Relaxed structures: In0.125Ga0.875As0.625Sb0.375/Al0.6875Ga0.3125As0.3125Sb0.6875 on InP(001)

Each layer is strained to the substrate's lattice, and an alloy is one quasirandom cell.

A superlattice of the two layers (Al15As23Ga31In2Sb25), relaxed in r2SCAN:
96
Lattice="8.3226 0 0 0 8.3226 0 0 0 35.9034" pbc="T T T"
Ga 8.299 0.01 0.76
Ga 4.18 8.322 0.769
Ga 0.003 4.143 0.85
Ga 4.156 4.153 0.862
As 2.068 0.005 2.13
As 6.249 0.005 2.138
As 6.252 4.142 2.222
As 2.068 4.146 2.255
Ga 6.303 6.271 3.511
Ga 2.076 2.026 3.607
Ga 6.246 2.034 3.565
Ga 2.002 6.284 3.559
As 4.194 1.979 4.962
As 8.292 1.984 4.957
Sb 4.183 6.319 5.034
As 8.285 6.341 4.956
Ga 8.237 0.007 6.439
In 8.249 4.162 6.436
Ga 4.266 0.115 6.56
In 4.257 4.026 6.578
Sb 2.053 0.048 8.001
As 6.288 0.042 7.995
Sb 2.044 4.125 8.193
As 6.299 4.131 8.182
Ga 6.251 6.288 9.425
Ga 6.345 2.044 9.535
Ga 2.085 6.3 9.585
Ga 1.956 2.029 9.71
Sb 4.187 2.05 11.091
As 8.273 2.051 11.102
Sb 4.202 6.276 11.089
Sb 8.29 6.275 11.082
Ga 8.296 4.063 12.535
Ga 8.302 0.102 12.599
Ga 4.177 4.158 12.636
Ga 4.175 0.007 12.707
As 2.042 4.136 13.95
As 2.04 0.034 14.021
As 6.278 0.034 14.026
As 6.272 4.134 13.98
Ga 1.966 6.22 15.329
Ga 6.347 6.236 15.313
Ga 2.068 2.114 15.42
Ga 6.249 2.094 15.409
As 4.176 2.107 16.792
As 8.303 2.111 16.806
Sb 4.172 6.232 16.772
As 8.3 6.218 16.805
Al 8.3 0.01 18.131
Ga 4.171 0.102 18.216
Ga 8.252 4.154 18.237
Al 4.266 4.062 18.286
Sb 2.061 0.017 19.741
As 6.259 4.143 19.742
Sb 6.25 0.014 19.795
Sb 2.079 4.149 19.754
Ga 2.069 2.081 21.326
Ga 6.248 2.2 21.277
Al 6.235 6.103 21.256
Al 2.081 6.246 21.325
Sb 4.157 2.117 22.892
Sb 8.318 2.125 22.876
Sb 4.166 6.196 22.912
Sb 8.31 6.197 22.9
Al 8.305 0.018 24.421
Al 4.176 8.321 24.461
Al 0.108 4.14 24.551
Ga 4.055 4.153 24.56
Sb 2.059 0.019 26.042
Sb 6.244 4.14 26.031
Sb 6.261 0.028 26.054
As 2.064 4.137 26.055
Al 1.981 6.129 27.513
Al 2.076 2.188 27.596
Al 6.348 6.235 27.589
Al 6.239 2.096 27.675
As 0.007 2.124 29.014
As 4.151 2.121 29.021
As 0.015 6.201 29.028
Sb 4.152 6.218 29.029
Al 0.017 0.011 30.342
Ga 4.136 0.105 30.45
Al 4.263 4.059 30.546
Ga 8.258 4.149 30.486
Sb 2.053 0.021 32.013
Sb 6.259 0.014 31.97
Sb 2.077 4.142 32.016
As 6.265 4.133 31.987
Ga 6.259 2.167 33.494
Al 6.242 6.126 33.463
Ga 2.064 2.086 33.601
Al 2.079 6.237 33.587
Sb 4.182 2.109 35.12
Sb 8.299 2.108 35.128
Sb 4.19 6.204 35.134
Sb 8.292 6.208 35.136
